Relaxed surfaces of PbO2 (I41/amd)

Miller indices refer to the conventional cell with roughly a = 4.2 Å, c = 10.7 Å. A slab's termination, or an adsorbate's site, needn't be the most stable one. Unless it was free, the lattice is the bulk crystal's, which may come from another functional.

A (316) slab (40 O and 20 Pb atoms), relaxed in r2SCAN with the first 24 atoms held:
60
Lattice="8.5763 0 0 -0.2372 10.4526 0 0 0 24.5174" pbc="T T F"
O 2.123 0.872 10.424
O 4.089 8.711 10.424
Pb 6.61 2.424 10.652
Pb 0 10.263 10.652
O 4.724 1.363 10.879
O 2.521 3.976 10.879
O 0.962 6.074 11.495
O 7.335 8.688 11.495
Pb 5.449 7.627 11.723
Pb 3.246 10.24 11.723
O 7.97 1.339 11.951
O 1.36 9.179 11.951
O 6.411 3.438 12.567
O 4.208 6.051 12.567
Pb 2.322 4.99 12.794
Pb 0.119 7.603 12.794
O 6.809 6.542 13.022
O 4.605 9.155 13.022
O 3.284 0.801 13.638
O 1.081 3.414 13.638
Pb 7.771 2.353 13.866
Pb 5.568 4.966 13.866
O 3.682 3.905 14.093
O 1.478 6.518 14.093
O 4.103 0.055 7.224
O 5.205 6.263 7.241
O 3.388 9.217 7.197
Pb 0.763 7.805 7.316
Pb 0.565 1.167 7.613
O 3.175 0.95 7.72
O 8.3 5.992 8.139
O 1.667 3.146 8.414
Pb 6.37 5.164 8.584
O 2.218 6.644 8.586
Pb 4.121 7.565 8.58
O 0.391 9.527 8.644
O 5.263 3.346 9.071
O 7.667 1.138 9.299
Pb 3.342 2.437 9.56
Pb 1.096 4.983 9.557
O 7.699 4.141 9.93
O 5.493 6.515 9.931
O 6.682 0.636 14.587
O 0.075 8.714 14.586
Pb 2.463 2.34 14.957
Pb 4.472 10.247 14.96
O 6.715 3.639 15.218
O 0.541 1.431 15.446
O 5.176 5.703 15.873
Pb 1.446 7.665 15.938
O 3.35 8.585 15.932
Pb 7.774 10.066 15.933
O 4.138 1.631 16.103
O 5.844 9.237 16.378
O 2.63 3.827 16.797
Pb 5.24 3.61 16.905
Pb 4.805 7.425 17.201
O 1.702 4.722 17.294
O 2.18 6.013 17.32
O 0.363 8.966 17.276
